Relaxed surfaces of Ni2Sn (P63/mmc)

Miller indices refer to the conventional cell with roughly a = 4.2 Å, c = 5.2 Å. A slab's termination, or an adsorbate's site, needn't be the most stable one. Unless it was free, the lattice is the bulk crystal's, which may come from another functional.

A (0001) slab (24 Ni and 12 Sn atoms), relaxed in PBEsol with the first 14 atoms held:
36
Lattice="4.2314 0 0 0 7.3291 0 0 0 29.8905" pbc="T T F"
Ni 0 0 12.344
Ni 2.116 3.665 12.344
Ni 2.116 1.222 13.644
Sn 0 2.443 13.644
Ni 0 4.886 13.644
Sn 2.116 6.108 13.644
Ni 0 0 14.945
Ni 2.116 3.665 14.945
Sn 2.116 1.222 16.246
Ni 0 2.443 16.246
Sn 0 4.886 16.246
Ni 2.116 6.108 16.246
Ni 0 0 17.547
Ni 2.116 3.665 17.547
Sn 2.116 5.454 7.434
Ni 0 6.892 7.596
Sn 0 2.094 8.333
Ni 2.116 0.564 8.546
Ni 0 4.614 8.661
Ni 2.116 3.314 9.655
Ni 0 7.242 9.893
Ni 2.116 5.809 9.961
Ni 0 2.427 10.987
Sn 2.116 0.984 11.059
Sn 0 4.935 11.129
Sn 0 2.681 18.832
Sn 2.116 6.058 18.762
Ni 2.116 1.237 18.904
Ni 0 5.185 19.929
Ni 2.116 3.751 19.997
Ni 0 0.351 20.236
Ni 2.116 6.379 21.23
Ni 0 3.1 21.345
Sn 2.116 1.571 21.557
Ni 2.116 4.101 22.294
Sn 0 5.54 22.456

A (0001) slab (12 Ni and 6 Sn atoms), relaxed in PBEsol with the first 6 atoms held:
18
Lattice="4.2314 0 0 -2.1157 3.6645 0 0 0 28.5897" pbc="T T F"
Sn 2.116 1.222 12.344
Ni 0 2.443 12.344
Ni 0 0 13.644
Ni 2.116 1.222 14.945
Sn 0 2.443 14.945
Ni 0 0 16.246
Sn 2.116 1.222 7.03
Ni 0 2.443 7.352
Ni 0 0 8.34
Ni 2.116 1.222 9.66
Sn 0 2.443 9.814
Ni 0 0 11.013
Sn 2.116 1.222 17.565
Ni 0 0 18.639
Ni 0 2.443 18.983
Ni 2.116 1.222 20.107
Ni 0 0 20.939
Sn 0 2.443 21.513

A (11-20) slab (40 Ni and 20 Sn atoms), relaxed in PBEsol:
60
Lattice="8.9884 0 0 2.9637 8.4858 0 0 0 22.7429" pbc="T T F"
Sn 9.579 1.973 5.999
Sn 4.78 1.834 7.03
Sn 10.821 5.99 7.026
Ni 8.99 4.23 7.138
Sn 7.19 6.664 7.057
Ni 2.519 0.665 7.164
Ni 7.382 2.077 7.32
Ni 2.422 3.27 7.263
Ni 9.243 8.127 7.337
Ni 2.932 8.363 7.325
Ni 6.195 4.248 7.37
Ni 4.589 6.557 7.395
Ni 9.651 2.031 8.6
Sn 4.145 4.497 8.865
Ni 8.971 6.371 9.245
Ni 7.484 8.472 9.23
Sn 7.522 0.501 9.305
Ni 3.077 2.077 9.335
Ni 5.711 2.419 9.344
Sn 7.791 3.877 9.265
Ni 10.481 4.295 9.314
Ni 6.168 5.968 9.275
Ni 2.748 6.679 9.307
Sn 4.768 8.187 9.329
Sn 1.223 2.438 11.187
Ni 3.298 3.929 11.15
Ni 7.483 2.122 11.349
Ni 5.952 4.268 11.27
Ni 4.471 6.364 11.349
Sn 7.256 6.737 11.312
Ni 9.238 8.195 11.25
Ni 8.692 4.534 11.449
Sn 10.674 5.991 11.387
Ni 2.989 8.461 11.429
Ni 2.68 0.314 11.549
Sn 4.754 1.805 11.512
Sn 7.175 0.366 13.434
Ni 9.255 1.824 13.355
Ni 2.901 2.166 13.363
Sn 7.444 3.742 13.394
Sn 4.173 4.542 13.37
Ni 6.193 6.05 13.392
Ni 2.773 6.761 13.424
Ni 7.449 8.434 13.385
Ni 10.446 4.257 13.469
Ni 8.958 6.358 13.453
Sn 4.796 8.232 13.833
Ni 5.315 2.212 14.098
Ni 4.352 6.172 15.304
Ni 11.734 8.48 15.329
Ni 3.555 0.973 15.436
Ni 7.584 2.166 15.379
Ni 6.01 4.366 15.374
Ni 8.686 4.602 15.361
Ni 3.459 3.578 15.534
Ni 5.976 0.013 15.561
Sn 10.74 6.065 15.642
Sn 1.197 2.409 15.668
Sn 7.109 6.739 15.673
Sn 5.387 2.27 16.7

A (10-12) slab (20 Ni and 10 Sn atoms), relaxed in PBEsol:
30
Lattice="4.2314 0 0 0 8.9884 0 0 0 23.4729" pbc="T T F"
Sn 2.116 2.572 6.719
Sn 2.116 8.558 7.241
Ni 0 3.699 7.472
Ni 0 1.19 7.658
Ni 2.116 6.012 7.872
Ni 0 7.623 8.21
Ni 2.116 3.859 8.9
Ni 2.116 1.398 9.191
Sn 0 5.412 9.283
Ni 2.116 7.556 9.73
Ni 0 2.815 9.759
Sn 0 0.308 10.115
Ni 0 7.087 11.204
Sn 2.116 2.93 11.351
Ni 2.116 0.024 11.736
Ni 0 4.519 11.736
Sn 2.116 6.107 12.122
Ni 0 1.95 12.269
Sn 0 8.729 13.358
Ni 2.116 1.481 13.743
Ni 0 6.222 13.714
Sn 0 3.625 14.19
Ni 2.116 7.639 14.282
Ni 2.116 5.178 14.573
Ni 0 1.414 15.263
Ni 2.116 3.025 15.601
Ni 0 7.847 15.815
Ni 0 5.339 16
Sn 2.116 0.479 16.232
Sn 2.116 6.466 16.754

A (10-10) slab (32 Ni and 16 Sn atoms), relaxed in PBEsol with the first 20 atoms held:
48
Lattice="5.2035 0 0 0 8.4629 0 0 0 28.9382" pbc="T T F"
Ni 1.301 2.116 12.026
Sn 3.903 2.116 12.026
Ni 1.301 6.347 12.026
Sn 3.903 6.347 12.026
Ni 0 0 13.248
Ni 2.602 0 13.248
Ni 0 4.231 13.248
Ni 2.602 4.231 13.248
Sn 1.301 2.116 14.469
Ni 3.903 2.116 14.469
Sn 1.301 6.347 14.469
Ni 3.903 6.347 14.469
Ni 1.301 0 15.691
Sn 3.903 0 15.691
Ni 1.301 4.231 15.691
Sn 3.903 4.231 15.691
Ni 0 2.116 16.912
Ni 2.602 2.116 16.912
Ni 0 6.347 16.912
Ni 2.602 6.347 16.912
Sn 1.301 6.347 7.518
Ni 3.903 6.347 7.666
Sn 3.903 0.356 8.171
Sn 3.903 3.876 8.171
Ni 1.301 0.38 8.259
Ni 1.301 3.851 8.259
Ni 0.015 2.116 9.658
Ni 2.587 2.116 9.658
Ni 2.629 6.347 9.766
Ni 5.177 6.347 9.766
Ni 3.903 0.01 10.716
Sn 1.301 4.239 10.725
Ni 3.903 4.222 10.716
Sn 1.301 8.456 10.725
Sn 1.301 4.448 18.185
Sn 1.301 8.246 18.185
Ni 3.903 4.686 18.29
Ni 3.903 8.008 18.29
Ni 1.301 2.116 19.123
Sn 3.903 2.116 19.062
Ni 1.301 6.347 19.969
Ni 2.603 0.173 20.401
Ni 5.202 0.173 20.401
Ni 2.603 4.059 20.401
Ni 5.202 4.059 20.401
Sn 3.903 6.347 20.381
Ni 3.903 2.116 21.478
Sn 1.301 2.116 21.705
